Relaxed structures: Fm-3m Ag(110) on I4/mmm La2BiO2(101)

5 cells of Ag(110) on 2 of La2BiO2(101), with [001] along [010]; the film is strained by +1.8% and −0.6% in the plane and −0.1% along its normal. The learned potential PET-MAD placed the film on the substrate, for up to three pairs of terminations. DFT then relaxed up to 6 Å on each side of the interface, with the rest of the substrate held and the rest of the film rigid, and the same atoms of each slab alone.

The interface (Ag40Bi6La12O12), relaxed in r2SCAN+rVV10:
70
Lattice="4.0578 0 0 0 14.7004 0 0 0 35.84" pbc="T T F"
O 2.028 6.862 6.756
O 4.057 14.212 6.756
La 2.027 0.541 7.174
La 4.056 7.891 7.174
La 2.028 5.131 8.437
La 4.056 12.481 8.437
O 4.055 6.286 8.714
O 2.026 13.636 8.714
Bi 4.056 2.416 9.283
Bi 2.027 9.767 9.283
O 2.029 5.722 10.656
O 0 13.072 10.656
La 4.057 6.882 11.086
La 2.028 14.232 11.086
La 1.954 3.852 12.175
La 0.036 11.184 12.218
O 3.985 5.006 12.481
O 2.063 12.399 12.588
Bi 2.014 8.47 13.563
Bi 4.038 1.069 13.781
O 1.88 4.545 14.418
O 0.074 11.659 14.555
La 3.884 5.732 14.745
La 2.108 12.779 14.969
La 0.13 9.908 16.138
La 1.822 3.075 16.239
O 3.854 4.107 16.39
O 2.147 10.971 16.523
Bi 0.111 0.255 16.858
Bi 1.238 6.835 17.576
Ag 3.051 4.925 18.945
Ag 2.793 10.99 18.954
Ag 2.774 13.801 19.036
Ag 3.01 2.006 19.076
Ag 3.086 8.168 19.093
Ag 0.984 3.524 20.362
Ag 0.931 9.501 20.442
Ag 0.788 12.379 20.407
Ag 0.889 0.571 20.471
Ag 0.954 6.478 20.47
Ag 2.939 2.092 21.901
Ag 2.977 4.991 21.873
Ag 2.953 7.964 21.936
Ag 2.913 10.899 21.859
Ag 2.888 13.829 21.91
Ag 0.884 0.609 23.332
Ag 0.915 3.545 23.317
Ag 0.92 6.47 23.317
Ag 0.9 9.433 23.333
Ag 0.886 12.354 23.321
Ag 2.93 2.072 24.782
Ag 2.93 5.012 24.782
Ag 2.93 7.952 24.782
Ag 2.93 10.892 24.782
Ag 2.93 13.832 24.782
Ag 0.9 0.604 26.201
Ag 0.9 3.545 26.201
Ag 0.9 6.485 26.201
Ag 0.9 9.425 26.201
Ag 0.9 12.365 26.201
Ag 2.928 2.071 27.7
Ag 2.928 5.011 27.7
Ag 2.928 7.951 27.7
Ag 2.928 10.891 27.7
Ag 2.928 13.831 27.7
Ag 0.897 0.6 29.014
Ag 0.897 3.54 29.014
Ag 0.897 6.48 29.014
Ag 0.897 9.42 29.014
Ag 0.897 12.36 29.014

The strained slab of Fm-3m Ag(110) alone (Ag40), relaxed in r2SCAN+rVV10:
40
Lattice="4.0578 0 0 0 14.7004 0 0 0 23.04" pbc="T T F"
Ag 2.854 2.069 6.565
Ag 2.854 5.009 6.565
Ag 2.854 7.949 6.565
Ag 2.854 10.889 6.565
Ag 2.854 13.829 6.565
Ag 0.827 0.599 7.88
Ag 0.827 3.539 7.88
Ag 0.827 6.479 7.88
Ag 0.827 9.419 7.88
Ag 0.827 12.359 7.88
Ag 2.857 2.069 9.378
Ag 2.857 5.009 9.378
Ag 2.857 7.949 9.378
Ag 2.857 10.889 9.378
Ag 2.857 13.829 9.378
Ag 0.828 0.598 10.794
Ag 0.828 3.538 10.794
Ag 0.828 6.478 10.794
Ag 0.828 9.418 10.794
Ag 0.828 12.358 10.794
Ag 2.858 2.067 12.243
Ag 2.858 5.007 12.243
Ag 2.858 7.947 12.243
Ag 2.858 10.888 12.243
Ag 2.858 13.828 12.243
Ag 0.828 0.6 13.662
Ag 0.828 3.54 13.662
Ag 0.828 6.48 13.662
Ag 0.828 9.42 13.662
Ag 0.828 12.36 13.662
Ag 2.856 2.066 15.161
Ag 2.856 5.006 15.161
Ag 2.856 7.946 15.161
Ag 2.856 10.886 15.161
Ag 2.856 13.826 15.161
Ag 0.825 0.595 16.475
Ag 0.825 3.535 16.475
Ag 0.825 6.475 16.475
Ag 0.825 9.415 16.475
Ag 0.825 12.355 16.475

The interface (Ag40Bi6La12O12), relaxed in r2SCAN+rVV10:
70
Lattice="4.0578 0 0 0 14.7004 0 0 0 35.84" pbc="T T F"
Bi 4.054 3.016 7.048
Bi 2.025 10.366 7.048
O 2.03 6.595 7.167
O 0.001 13.945 7.167
La 2.03 0.27 7.349
La 0.001 7.62 7.349
La 2.029 5.018 8.846
La 0 12.368 8.846
O 0.001 6.211 9.203
O 2.03 13.561 9.203
Bi 0.001 2.225 9.957
Bi 2.03 9.575 9.957
O 2.03 5.646 11.186
O 0.002 12.996 11.186
La 0 6.804 11.459
La 2.029 14.154 11.459
La 2.093 3.865 12.683
La 3.999 11.229 12.688
O 0.066 5.015 13.108
O 1.967 12.369 13.096
Bi 0.063 1.033 14.042
Bi 1.966 8.379 14.107
O 2.165 4.442 15.034
O 3.927 11.856 15.023
La 0.135 5.537 15.385
La 1.899 12.975 15.359
La 2.284 2.569 16.424
La 3.812 10.044 16.458
O 0.206 3.624 16.817
O 1.826 11.111 16.817
Ag 0.908 0.105 18.726
Ag 0.969 5.991 18.849
Ag 1.051 11.893 18.875
Ag 0.792 3.092 19.031
Ag 1.06 8.788 18.986
Ag 2.882 1.532 20.168
Ag 3.038 7.397 20.228
Ag 3.077 10.358 20.207
Ag 3.029 13.342 20.16
Ag 2.9 4.535 20.286
Ag 0.942 0.076 21.673
Ag 0.941 5.963 21.738
Ag 0.984 11.86 21.683
Ag 0.921 3.002 21.761
Ag 0.993 8.923 21.763
Ag 2.975 1.527 23.13
Ag 2.991 7.436 23.136
Ag 3 10.396 23.148
Ag 2.986 13.32 23.117
Ag 2.975 4.489 23.17
Ag 0.956 0.084 24.597
Ag 0.956 3.024 24.597
Ag 0.956 5.964 24.597
Ag 0.956 8.904 24.597
Ag 0.956 11.844 24.597
Ag 2.984 1.556 26.017
Ag 2.984 4.496 26.017
Ag 2.984 7.436 26.017
Ag 2.984 10.376 26.017
Ag 2.984 13.316 26.017
Ag 0.954 0.082 27.515
Ag 0.954 3.022 27.515
Ag 0.954 5.962 27.515
Ag 0.954 8.902 27.515
Ag 0.954 11.843 27.515
Ag 2.981 1.552 28.829
Ag 2.981 4.492 28.829
Ag 2.981 7.432 28.829
Ag 2.981 10.372 28.829
Ag 2.981 13.312 28.829
